Relaxed surfaces of Nb12N13 (I-4m2)

Miller indices refer to the conventional cell with roughly a = 2.9 Å, c = 62.9 Å. A slab's termination, or an adsorbate's site, needn't be the most stable one. Unless it was free, the lattice is the bulk crystal's, which may come from another functional.

A (001) slab (13 N and 12 Nb atoms), relaxed in RPBE:
25
Lattice="2.9374 0 0 0 2.9374 0 0 0 44.8609" pbc="T T F"
N 0 0 7.404
Nb 1.469 1.469 7.991
N 1.469 0 9.794
Nb 0 1.469 10.63
N 1.469 1.469 12.359
Nb 0 0 13.214
N 1.469 0 14.941
Nb 0 1.469 15.804
N 1.469 1.469 17.519
Nb 0 0 18.391
N 1.469 0 20.087
Nb 0 1.469 21.008
N 1.469 1.469 22.43
Nb 1.469 0 23.853
N 0 1.469 24.774
Nb 0 0 26.47
N 1.469 1.469 27.342
Nb 1.469 0 29.057
N 0 1.469 29.92
Nb 0 0 31.647
N 1.469 1.469 32.502
Nb 1.469 0 34.231
N 0 1.469 35.067
Nb 1.469 1.469 36.87
N 0 0 37.457

A (001) slab with CO added as an adsorbate (1 C, 65 N, 60 Nb and 1 O atoms), relaxed in RPBE with the first 65 atoms held:
127
Lattice="2.9374 5.8748 0 -5.8748 2.9374 0 0 0 44.8609" pbc="T T F"
N 0 0 6.154
N -2.937 2.937 6.154
N 0 2.937 6.154
N -2.937 5.875 6.154
N 0 5.875 6.154
Nb -1.469 1.469 6.741
Nb -4.406 4.406 6.741
Nb -1.469 4.406 6.741
Nb 1.469 4.406 6.741
Nb -1.469 7.344 6.741
N -4.406 2.937 8.544
N -1.469 2.937 8.544
N 1.469 2.937 8.544
N -1.469 5.875 8.544
N 1.469 5.875 8.544
Nb -2.937 1.469 9.38
Nb 0 1.469 9.38
Nb -2.937 4.406 9.38
Nb 0 4.406 9.38
Nb -2.937 7.344 9.38
N -1.469 1.469 11.109
N -4.406 4.406 11.109
N -1.469 4.406 11.109
N 1.469 4.406 11.109
N -1.469 7.344 11.109
Nb 0 0 11.964
Nb -2.937 2.937 11.964
Nb 0 2.937 11.964
Nb -2.937 5.875 11.964
Nb 0 5.875 11.964
N -4.406 2.937 13.691
N -1.469 2.937 13.691
N 1.469 2.937 13.691
N -1.469 5.875 13.691
N 1.469 5.875 13.691
Nb -2.937 1.469 14.554
Nb 0 1.469 14.554
Nb -2.937 4.406 14.554
Nb 0 4.406 14.554
Nb -2.937 7.344 14.554
N -1.469 1.469 16.269
N -4.406 4.406 16.269
N -1.469 4.406 16.269
N 1.469 4.406 16.269
N -1.469 7.344 16.269
Nb 0 0 17.141
Nb -2.937 2.937 17.141
Nb 0 2.937 17.141
Nb -2.937 5.875 17.141
Nb 0 5.875 17.141
N -4.406 2.937 18.837
N -1.469 2.937 18.837
N 1.469 2.937 18.837
N -1.469 5.875 18.837
N 1.469 5.875 18.837
Nb -2.937 1.469 19.758
Nb 0 1.469 19.758
Nb -2.937 4.406 19.758
Nb 0 4.406 19.758
Nb -2.937 7.344 19.758
N -1.469 1.469 21.18
N -4.406 4.406 21.18
N -1.469 4.406 21.18
N 1.469 4.406 21.18
N -1.469 7.344 21.18
Nb -4.406 2.937 22.603
Nb -1.469 2.937 22.603
Nb 1.469 2.937 22.603
Nb -1.469 5.875 22.603
Nb 1.469 5.875 22.603
N -2.937 1.469 23.524
N 0 1.469 23.524
N -2.937 4.406 23.524
N 0 4.406 23.524
N -2.937 7.343 23.524
Nb 0 0 25.22
Nb -2.937 2.937 25.22
Nb 0 2.937 25.22
Nb -2.937 5.875 25.22
Nb 0 5.875 25.22
N -1.469 1.469 26.092
N -4.406 4.406 26.092
N -1.469 4.406 26.092
N 1.469 4.406 26.092
N -1.469 7.343 26.092
Nb -4.406 2.937 27.807
Nb -1.469 2.937 27.807
Nb 1.469 2.937 27.807
Nb -1.469 5.875 27.807
Nb 1.469 5.875 27.807
N -2.937 1.469 28.67
N 0 1.469 28.67
N -2.937 4.406 28.67
N 0 4.406 28.67
N -2.937 7.343 28.67
Nb 0 0 30.397
Nb -2.937 2.937 30.397
Nb 0 2.937 30.397
Nb -2.937 5.875 30.397
Nb 0 5.875 30.397
N -1.468 1.468 31.252
N -4.406 4.406 31.252
N -1.468 4.406 31.252
N 1.469 4.406 31.252
N -1.468 7.343 31.252
Nb -4.406 2.937 32.981
Nb -1.468 2.937 32.981
Nb 1.469 2.937 32.981
Nb -1.468 5.874 32.981
Nb 1.469 5.874 32.981
N -2.937 1.468 33.819
N 0 1.468 33.819
N -2.937 4.406 33.819
N 0 4.406 33.818
N -2.937 7.343 33.818
Nb -1.468 1.468 35.62
Nb -4.406 4.406 35.62
Nb -1.468 4.406 35.62
Nb 1.469 4.406 35.62
Nb -1.468 7.343 35.62
N 0.001 0 36.209
N -2.937 2.937 36.21
N 0 2.937 36.209
N -2.937 5.874 36.209
N 0 5.874 36.209
C -2.504 2.468 40.531
O -2.915 3.531 40.5

A (001) slab with CO added as an adsorbate (1 C, 65 N, 60 Nb and 1 O atoms), relaxed in RPBE with the first 65 atoms held:
127
Lattice="2.9374 5.8748 0 -5.8748 2.9374 0 0 0 44.8609" pbc="T T F"
N 0 0 6.154
N -2.937 2.937 6.154
N 0 2.937 6.154
N -2.937 5.875 6.154
N 0 5.875 6.154
Nb -1.469 1.469 6.741
Nb -4.406 4.406 6.741
Nb -1.469 4.406 6.741
Nb 1.469 4.406 6.741
Nb -1.469 7.344 6.741
N -4.406 2.937 8.544
N -1.469 2.937 8.544
N 1.469 2.937 8.544
N -1.469 5.875 8.544
N 1.469 5.875 8.544
Nb -2.937 1.469 9.38
Nb 0 1.469 9.38
Nb -2.937 4.406 9.38
Nb 0 4.406 9.38
Nb -2.937 7.344 9.38
N -1.469 1.469 11.109
N -4.406 4.406 11.109
N -1.469 4.406 11.109
N 1.469 4.406 11.109
N -1.469 7.344 11.109
Nb 0 0 11.964
Nb -2.937 2.937 11.964
Nb 0 2.937 11.964
Nb -2.937 5.875 11.964
Nb 0 5.875 11.964
N -4.406 2.937 13.691
N -1.469 2.937 13.691
N 1.469 2.937 13.691
N -1.469 5.875 13.691
N 1.469 5.875 13.691
Nb -2.937 1.469 14.554
Nb 0 1.469 14.554
Nb -2.937 4.406 14.554
Nb 0 4.406 14.554
Nb -2.937 7.344 14.554
N -1.469 1.469 16.269
N -4.406 4.406 16.269
N -1.469 4.406 16.269
N 1.469 4.406 16.269
N -1.469 7.344 16.269
Nb 0 0 17.141
Nb -2.937 2.937 17.141
Nb 0 2.937 17.141
Nb -2.937 5.875 17.141
Nb 0 5.875 17.141
N -4.406 2.937 18.837
N -1.469 2.937 18.837
N 1.469 2.937 18.837
N -1.469 5.875 18.837
N 1.469 5.875 18.837
Nb -2.937 1.469 19.758
Nb 0 1.469 19.758
Nb -2.937 4.406 19.758
Nb 0 4.406 19.758
Nb -2.937 7.344 19.758
N -1.469 1.469 21.18
N -4.406 4.406 21.18
N -1.469 4.406 21.18
N 1.469 4.406 21.18
N -1.469 7.344 21.18
Nb -4.406 2.937 22.603
Nb -1.469 2.937 22.603
Nb 1.469 2.937 22.603
Nb -1.469 5.875 22.603
Nb 1.469 5.875 22.603
N -2.937 1.469 23.524
N 0 1.469 23.524
N -2.937 4.406 23.524
N 0 4.406 23.524
N -2.937 7.344 23.524
Nb 0 0 25.22
Nb -2.937 2.937 25.22
Nb 0 2.937 25.22
Nb -2.937 5.875 25.22
Nb 0 5.875 25.22
N -1.469 1.469 26.092
N -4.406 4.406 26.092
N -1.469 4.406 26.092
N 1.469 4.406 26.092
N -1.469 7.343 26.092
Nb -4.406 2.937 27.807
Nb -1.469 2.937 27.807
Nb 1.469 2.937 27.807
Nb -1.469 5.875 27.807
Nb 1.469 5.875 27.807
N -2.938 1.469 28.67
N 0 1.469 28.67
N -2.938 4.406 28.67
N 0 4.406 28.67
N -2.937 7.344 28.67
Nb 0 0 30.397
Nb -2.938 2.937 30.397
Nb 0.001 2.937 30.397
Nb -2.938 5.875 30.397
Nb 0 5.875 30.395
N -1.469 1.469 31.25
N -4.406 4.406 31.256
N -1.468 4.406 31.25
N 1.469 4.404 31.253
N -1.469 7.346 31.253
Nb -4.406 2.942 32.988
Nb -1.469 2.937 32.978
Nb -4.407 5.87 32.988
Nb -1.471 5.874 32.977
Nb 1.471 5.876 32.977
N -2.941 1.472 33.814
N -0.006 1.467 33.823
N -2.931 4.408 33.823
N 0.003 4.403 33.814
N -2.937 7.344 33.814
Nb -1.472 1.464 35.607
Nb -1.465 4.411 35.607
Nb 1.465 4.403 35.609
Nb -1.465 7.346 35.609
Nb -4.406 4.406 35.721
N -2.915 2.915 36.213
N -0.023 2.96 36.213
N -2.91 5.893 36.214
N 0 5.875 36.201
N 2.91 5.856 36.214
C -4.406 4.406 38.075
O -4.406 4.406 39.217

A (001) slab with CO added as an adsorbate (1 C, 65 N, 60 Nb and 1 O atoms), relaxed in RPBE with the first 65 atoms held:
127
Lattice="2.9374 5.8748 0 -5.8748 2.9374 0 0 0 44.8609" pbc="T T F"
N 0 0 6.154
N -2.937 2.937 6.154
N 0 2.937 6.154
N -2.937 5.875 6.154
N 0 5.875 6.154
Nb -1.469 1.469 6.741
Nb -4.406 4.406 6.741
Nb -1.469 4.406 6.741
Nb 1.469 4.406 6.741
Nb -1.469 7.344 6.741
N -4.406 2.937 8.544
N -1.469 2.937 8.544
N 1.469 2.937 8.544
N -1.469 5.875 8.544
N 1.469 5.875 8.544
Nb -2.937 1.469 9.38
Nb 0 1.469 9.38
Nb -2.937 4.406 9.38
Nb 0 4.406 9.38
Nb -2.937 7.344 9.38
N -1.469 1.469 11.109
N -4.406 4.406 11.109
N -1.469 4.406 11.109
N 1.469 4.406 11.109
N -1.469 7.344 11.109
Nb 0 0 11.964
Nb -2.937 2.937 11.964
Nb 0 2.937 11.964
Nb -2.937 5.875 11.964
Nb 0 5.875 11.964
N -4.406 2.937 13.691
N -1.469 2.937 13.691
N 1.469 2.937 13.691
N -1.469 5.875 13.691
N 1.469 5.875 13.691
Nb -2.937 1.469 14.554
Nb 0 1.469 14.554
Nb -2.937 4.406 14.554
Nb 0 4.406 14.554
Nb -2.937 7.344 14.554
N -1.469 1.469 16.269
N -4.406 4.406 16.269
N -1.469 4.406 16.269
N 1.469 4.406 16.269
N -1.469 7.344 16.269
Nb 0 0 17.141
Nb -2.937 2.937 17.141
Nb 0 2.937 17.141
Nb -2.937 5.875 17.141
Nb 0 5.875 17.141
N -4.406 2.937 18.837
N -1.469 2.937 18.837
N 1.469 2.937 18.837
N -1.469 5.875 18.837
N 1.469 5.875 18.837
Nb -2.937 1.469 19.758
Nb 0 1.469 19.758
Nb -2.937 4.406 19.758
Nb 0 4.406 19.758
Nb -2.937 7.344 19.758
N -1.469 1.469 21.18
N -4.406 4.406 21.18
N -1.469 4.406 21.18
N 1.469 4.406 21.18
N -1.469 7.344 21.18
Nb -4.406 2.937 22.604
Nb -1.468 2.937 22.604
Nb 1.469 2.937 22.604
Nb -1.468 5.875 22.604
Nb 1.469 5.875 22.604
N -2.937 1.469 23.524
N 0.001 1.469 23.524
N -2.937 4.406 23.524
N 0.001 4.406 23.524
N -2.937 7.344 23.524
Nb 0.001 0 25.22
Nb -2.937 2.938 25.22
Nb 0.001 2.938 25.22
Nb -2.937 5.875 25.22
Nb 0.001 5.875 25.22
N -1.468 1.469 26.092
N -4.405 4.406 26.091
N -1.468 4.407 26.091
N 1.47 4.407 26.091
N -1.468 7.344 26.092
Nb -4.405 2.938 27.804
Nb -1.468 2.938 27.804
Nb -4.405 5.875 27.804
Nb -1.467 5.875 27.804
Nb 1.47 5.875 27.804
N -2.936 1.469 28.668
N 0.001 1.469 28.667
N -2.937 4.406 28.667
N 0.001 4.407 28.667
N -2.936 7.344 28.667
Nb -5.873 2.938 30.391
Nb -2.937 2.938 30.389
Nb 0.003 2.937 30.387
Nb -2.937 5.875 30.387
Nb 0.002 5.875 30.389
N -1.465 1.47 31.246
N -4.407 4.408 31.245
N -1.467 4.406 31.244
N 1.472 4.405 31.245
N -1.469 7.343 31.246
Nb -4.406 2.938 32.969
Nb -1.464 2.936 32.956
Nb -4.404 5.875 32.961
Nb -1.47 5.877 32.956
Nb 1.473 5.875 32.969
N -2.936 1.469 33.794
N -0.001 1.457 33.846
N -2.936 4.407 33.797
N 0.003 4.406 33.797
N -2.932 7.356 33.846
Nb -1.515 1.535 35.559
Nb -1.466 4.407 35.581
Nb 1.403 4.362 35.557
Nb -4.335 4.45 35.557
Nb -1.418 7.278 35.559
N -2.931 2.936 36.188
N 0.007 2.935 36.195
N -2.939 5.877 36.196
N 0 5.878 36.189
N -5.87 2.938 36.595
C -5.869 2.946 37.848
O -5.865 2.951 39.018
